Relaxed crystal structures

Cu2ZnGeO4 (Pc), relaxed in r2SCAN:
{"group": "Pc", "cell": {"a": 5.285, "b": 5.477, "c": 8.177, "beta": 127.36}, "sites": [["Cu", "2a", 0, 0.1409, 0], ["Cu", "2a", 0.1654, 0.2584, 0.7212], ["Zn", "2a", 0.4334, 0.1672, 0.4742], ["Ge", "2a", 0.7131, 0.3522, 0.2312], ["O", "2a", 0.0559, 0.3374, 0.2423], ["O", "2a", 0.3994, 0.1853, 0.0136], ["O", "2a", 0.5971, 0.3472, 0.7288], ["O", "2a", 0.7808, 0.1961, 0.4448]]}

Cu2MgGeO4 (C2/c), relaxed in r2SCAN:
{"group": "C2/c", "cell": {"a": 11.834, "b": 5.988, "c": 5.092, "beta": 105.83}, "sites": [["Cu", "8f", 0.2499, 0.129, 0.7363], ["Mg", "4e", 0, 0.6216, 0.25], ["Ge", "4e", 0, 0.1282, 0.25], ["O", "8f", 0.0867, 0.1084, 0.6281], ["O", "8f", 0.0893, 0.6462, 0.6553]]}

NaCu3Ge2O6 (C2/m), relaxed in r2SCAN:
{"group": "C2/m", "cell": {"a": 5.161, "b": 8.96, "c": 6.008, "beta": 107.23}, "sites": [["Na", "2a", 0, 0, 0], ["Ge", "4g", 0, 0.3337, 0], ["Cu", "2d", 0.5, 0, 0.5], ["Cu", "4h", 0.5, 0.3099, 0.5], ["O", "4i", 0.4475, 0, 0.181], ["O", "8j", 0.371, 0.3081, 0.1796]]}

Li3Cu5Ge4O12 (P2/m), relaxed in r2SCAN:
{"group": "P2/m", "cell": {"a": 5.031, "b": 8.715, "c": 5.952, "beta": 107.22}, "sites": [["Li", "1a", 0, 0, 0], ["Li", "1e", 0.5, 0.5, 0], ["Li", "1g", 0.5, 0, 0.5], ["Ge", "2i", 0, 0.3332, 0], ["Ge", "2j", 0.5, 0.162, 0], ["Cu", "1f", 0, 0.5, 0.5], ["Cu", "2l", 0.5, 0.3331, 0.5], ["Cu", "2k", 0, 0.1909, 0.5], ["O", "2m", 0.424, 0, 0.1789], ["O", "2n", 0.9236, 0.5, 0.1765], ["O", "4o", 0.3812, 0.3192, 0.1762], ["O", "4o", 0.8828, 0.1814, 0.178]]}

Rb2SnGeO3 (P213), relaxed in r2SCAN:
{"group": "P2_13", "cell": {"a": 8.486}, "sites": [["Rb", "4a", 0.2542, 0.2542, 0.2542], ["Rb", "4a", 0.7542, 0.7542, 0.7542], ["Ge", "4a", 0.022, 0.022, 0.022], ["Sn", "4a", 0.5181, 0.5181, 0.5181], ["O", "12b", 0.0042, -0.0005, 0.2402]]}

Cs2Ge2O3 (Pnma), relaxed in r2SCAN:
{"group": "Pnma", "cell": {"a": 13.506, "b": 5.675, "c": 8.635}, "sites": [["Cs", "4c", 0.4089, 0.25, 0.3647], ["Cs", "4c", 0.6145, 0.25, 0.9675], ["Ge", "4c", 0.3481, 0.25, 0.7847], ["Ge", "4c", 0.2008, 0.25, 0.0961], ["O", "4c", 0.3242, 0.25, -0.003], ["O", "8d", 0.2657, -0.0011, 0.7307]]}

RbKGe2O3 (R-3m), relaxed in r2SCAN:
{"group": "R-3m", "cell": {"a": 5.657, "c": 15.036}, "sites": [["Rb", "3a", 0, 0, 0], ["K", "3b", 0, 0, 0.5], ["Ge", "6c", 0, 0, 0.2276], ["O", "9d", 0.5, 0, 0.5]]}

RbNaGe2O3 (R32), relaxed in r2SCAN:
{"group": "R32", "cell": {"a": 5.454, "c": 15.336}, "sites": [["Na", "3a", 0, 0, 0], ["Rb", "3b", 0, 0, 0.5], ["Ge", "6c", 0, 0, 0.2738], ["O", "9d", 0.4165, 0, 0]]}

Cs4GeO4 (P-1), relaxed in r2SCAN:
{"group": "P-1", "cell": {"a": 7.175, "b": 7.368, "c": 9.835, "alpha": 82.91, "beta": 73.61, "gamma": 61.68}, "sites": [["Cs", "2i", 0.2529, 0.7195, 0.4552], ["Cs", "2i", 0.9303, 0.2344, 0.1377], ["Cs", "2i", 0.4949, 0.2667, -0.0501], ["Cs", "2i", 0.3531, 0.2046, 0.3639], ["Ge", "2i", 0.8671, 0.767, 0.2482], ["O", "2i", 0.8493, 0.9378, 0.3712], ["O", "2i", 0.7202, 0.6297, 0.3369], ["O", "2i", 0.7322, 0.9323, 0.12], ["O", "2i", 0.1453, 0.5972, 0.167]]}
